Relaxed structures from a DFT study of a free-standing 1.17 nm thick (010) film of NiSi (Pnma); 7 atomic layers, with 3.5 H atoms/nm² adsorbed in an ordered layer on the top face

They can include metastable forms, forms that only their symmetry keeps from distorting, and reference structures, such as a clean host or a free molecule. Many lattices were held, and may come from another functional.

A film (1 H, 14 Ni and 14 Si atoms), relaxed in PBEsol:
29
Lattice="5.1166 0 0 0 5.5713 0 0 0 25" pbc="T T F"
Si 3.477 3.161 7.591
Si 0.899 5.168 7.59
Ni 2.643 1.04 7.665
Ni 0.082 1.717 7.652
Si 4.202 0.46 9.201
Si 1.629 2.301 9.192
Ni 5.089 3.828 9.212
Ni 2.53 4.5 9.179
Si 3.487 3.238 10.838
Si 0.939 5.09 10.843
Ni 2.617 1.027 10.864
Ni 0.061 1.727 10.905
Si 4.199 0.421 12.504
Si 1.682 2.317 12.512
Ni 5.081 3.82 12.515
Ni 2.513 4.504 12.515
Ni 0.058 1.724 14.09
Ni 2.624 1.024 14.173
Si 3.479 3.232 14.183
Si 0.947 5.091 14.187
Si 4.218 0.48 15.818
Si 1.589 2.277 15.831
Ni 5.083 3.822 15.801
Ni 2.557 4.469 15.889
Ni 2.63 1.01 17.322
Si 3.496 3.086 17.419
Si 0.9 5.166 17.381
Ni 0.089 1.695 17.465
H 4.545 2.74 18.665

A film (1 H, 14 Ni and 14 Si atoms), relaxed in PBEsol:
29
Lattice="5.1166 0 0 0 5.5713 0 0 0 25" pbc="T T F"
Ni 2.642 1.045 7.627
Ni 0.082 1.724 7.634
Si 3.464 3.169 7.553
Si 0.915 5.175 7.567
Si 4.194 0.461 9.167
Si 1.643 2.307 9.166
Ni 5.09 3.834 9.162
Ni 2.533 4.505 9.176
Ni 0.065 1.731 10.844
Si 3.496 3.238 10.813
Si 0.932 5.096 10.81
Ni 2.621 1.033 10.858
Si 4.229 0.441 12.481
Si 1.658 2.329 12.481
Ni 5.078 3.827 12.487
Ni 2.522 4.51 12.482
Ni 2.626 1.03 14.101
Ni 0.065 1.736 14.125
Si 3.498 3.249 14.162
Si 0.939 5.093 14.157
Si 4.185 0.483 15.799
Si 1.651 2.291 15.772
Ni 5.095 3.862 15.824
Ni 2.537 4.504 15.818
Ni 0.033 1.82 17.34
Ni 2.662 1.053 17.359
Si 0.916 5.302 17.385
Si 3.259 3.182 17.549
H 0.026 3.498 17.584

A film (1 H, 14 Ni and 14 Si atoms), relaxed in PBEsol:
29
Lattice="5.1166 0 0 0 5.5713 0 0 0 25" pbc="T T F"
Ni 2.598 1.061 7.625
Ni 0.044 1.736 7.624
Si 3.435 3.184 7.56
Si 0.866 5.179 7.554
Si 4.156 0.474 9.157
Si 1.596 2.316 9.164
Ni 5.049 3.844 9.177
Ni 2.489 4.517 9.164
Ni 2.58 1.047 10.845
Ni 0.017 1.743 10.847
Si 3.442 3.242 10.804
Si 0.888 5.117 10.807
Si 4.166 0.459 12.487
Si 1.608 2.326 12.486
Ni 5.027 3.836 12.466
Ni 2.475 4.519 12.465
Ni 2.571 1.042 14.13
Ni 0.01 1.739 14.128
Si 0.889 5.106 14.12
Si 3.437 3.266 14.151
Si 4.178 0.403 15.777
Si 1.59 2.353 15.758
Ni 5.038 3.846 15.765
Ni 2.45 4.521 15.824
Ni 2.602 1.06 17.236
Ni 0.045 1.716 17.227
Si 3.444 3.147 17.325
Si 0.877 5.154 17.471
H 0.665 4.504 18.82

A film (1 H, 14 Ni and 14 Si atoms), relaxed in r2SCAN:
29
Lattice="5.1166 0 0 0 5.5713 0 0 0 25" pbc="T T F"
Si 3.425 3.173 7.545
Si 0.86 5.189 7.542
Ni 2.593 1.059 7.623
Ni 0.038 1.737 7.622
Si 4.157 0.466 9.147
Si 1.598 2.324 9.154
Ni 5.05 3.853 9.163
Ni 2.491 4.507 9.154
Ni 2.573 1.053 10.843
Ni 0.01 1.736 10.844
Si 3.438 3.236 10.802
Si 0.883 5.123 10.805
Si 4.168 0.451 12.489
Si 1.608 2.332 12.487
Ni 5.032 3.839 12.465
Ni 2.48 4.514 12.467
Ni 2.566 1.047 14.134
Ni 0.006 1.73 14.137
Si 0.885 5.111 14.123
Si 3.435 3.256 14.153
Si 4.183 0.391 15.791
Si 1.596 2.359 15.769
Ni 5.043 3.851 15.775
Ni 2.456 4.512 15.832
Ni 2.605 1.06 17.24
Ni 0.044 1.715 17.224
Si 3.444 3.139 17.333
Si 0.88 5.165 17.482
H 0.681 4.529 18.821

A film (1 H, 14 Ni and 14 Si atoms), relaxed in PBEsol:
29
Lattice="5.1166 0 0 0 5.5713 0 0 0 25" pbc="T T F"
Si 3.457 3.19 7.538
Si 0.889 5.197 7.528
Ni 2.624 1.069 7.606
Ni 0.068 1.747 7.601
Si 4.183 0.487 9.143
Si 1.619 2.332 9.139
Ni 5.074 3.86 9.146
Ni 2.515 4.53 9.135
Ni 2.602 1.061 10.817
Ni 0.046 1.759 10.835
Si 3.477 3.268 10.783
Si 0.916 5.123 10.789
Si 4.198 0.47 12.457
Si 1.647 2.351 12.459
Ni 5.06 3.857 12.47
Ni 2.504 4.542 12.452
Ni 2.616 1.071 14.108
Ni 0.038 1.763 14.087
Si 3.464 3.287 14.135
Si 0.933 5.147 14.118
Si 1.617 2.344 15.749
Ni 5.08 3.86 15.714
Si 4.183 0.526 15.825
Ni 2.527 4.543 15.846
Ni 2.554 1.123 17.388
Ni 0.122 1.76 17.411
Si 3.54 3.216 17.4
Si 0.862 5.155 17.365
H 1.521 1.962 18.305

A film (1 H, 14 Ni and 14 Si atoms), relaxed in r2SCAN:
29
Lattice="5.1166 0 0 0 5.5713 0 0 0 25" pbc="T T F"
Si 3.456 3.188 7.526
Si 0.891 5.216 7.514
Ni 2.623 1.079 7.6
Ni 0.065 1.755 7.594
Si 4.188 0.486 9.128
Si 1.623 2.349 9.126
Ni 5.081 3.876 9.131
Ni 2.52 4.53 9.123
Ni 2.597 1.075 10.809
Ni 0.041 1.757 10.826
Si 3.477 3.268 10.778
Si 0.915 5.134 10.787
Si 4.2 0.469 12.457
Si 1.647 2.358 12.46
Ni 5.067 3.865 12.468
Ni 2.511 4.54 12.451
Ni 2.609 1.078 14.112
Ni 0.034 1.756 14.096
Si 3.463 3.278 14.134
Si 0.93 5.154 14.116
Ni 5.086 3.862 15.717
Si 4.182 0.514 15.841
Si 1.621 2.346 15.76
Ni 2.532 4.53 15.856
Ni 2.544 1.125 17.407
Ni 0.123 1.747 17.421
Si 3.552 3.201 17.403
Si 0.86 5.155 17.365
H 1.498 1.909 18.344
